Relaxed structures: Fr2NiF6

In Fr2NiF6, every Ni atom was replaced by Pd or Pt. Each began in the structure of Fr2NiF6, and the atoms and the lattice relaxed within its symmetry.

Fr2PdF6 (Fm-3m), relaxed in PBEsol (VASP):
{"group": "Fm-3m", "cell": {"a": 9.115}, "sites": [["F", "24e", 0, 0, 0.2108], ["Fr", "8c", 0.25, 0.25, 0.25], ["Pd", "4a", 0, 0, 0]]}

Fr2PdF6 (Fm-3m), relaxed in r2SCAN (VASP):
{"group": "Fm-3m", "cell": {"a": 9.176}, "sites": [["F", "24e", 0, 0, 0.2099], ["Fr", "8c", 0.25, 0.25, 0.25], ["Pd", "4a", 0, 0, 0]]}

Fr2PtF6 (Fm-3m), relaxed in PBEsol (VASP):
{"group": "Fm-3m", "cell": {"a": 9.138}, "sites": [["F", "24e", 0, 0, 0.2138], ["Fr", "8c", 0.25, 0.25, 0.25], ["Pt", "4a", 0, 0, 0]]}

Fr2PtF6 (Fm-3m), relaxed in r2SCAN (VASP):
{"group": "Fm-3m", "cell": {"a": 9.198}, "sites": [["F", "24e", 0, 0, 0.2129], ["Fr", "8c", 0.25, 0.25, 0.25], ["Pt", "4a", 0, 0, 0]]}

Fr2PtF6 (Fm-3m), held on the lattice of Fr2NiF6, relaxed in HSE06 (VASP):
{"group": "Fm-3m", "cell": {"a": 9.19}, "sites": [["F", "24e", 0, 0, 0.2114], ["Fr", "8c", 0.25, 0.25, 0.25], ["Pt", "4a", 0, 0, 0]]}

Fr2PtF6 (Fm-3m), held on the lattice of Fr2NiF6, relaxed in PBEsol (VASP):
{"group": "Fm-3m", "cell": {"a": 9.005}, "sites": [["F", "24e", 0, 0, 0.2169], ["Fr", "8c", 0.25, 0.25, 0.25], ["Pt", "4a", 0, 0, 0]]}

Fr2PtF6 (Fm-3m), held on the lattice of Fr2NiF6, relaxed in r2SCAN (VASP):
{"group": "Fm-3m", "cell": {"a": 9.066}, "sites": [["F", "24e", 0, 0, 0.2158], ["Fr", "8c", 0.25, 0.25, 0.25], ["Pt", "4a", 0, 0, 0]]}
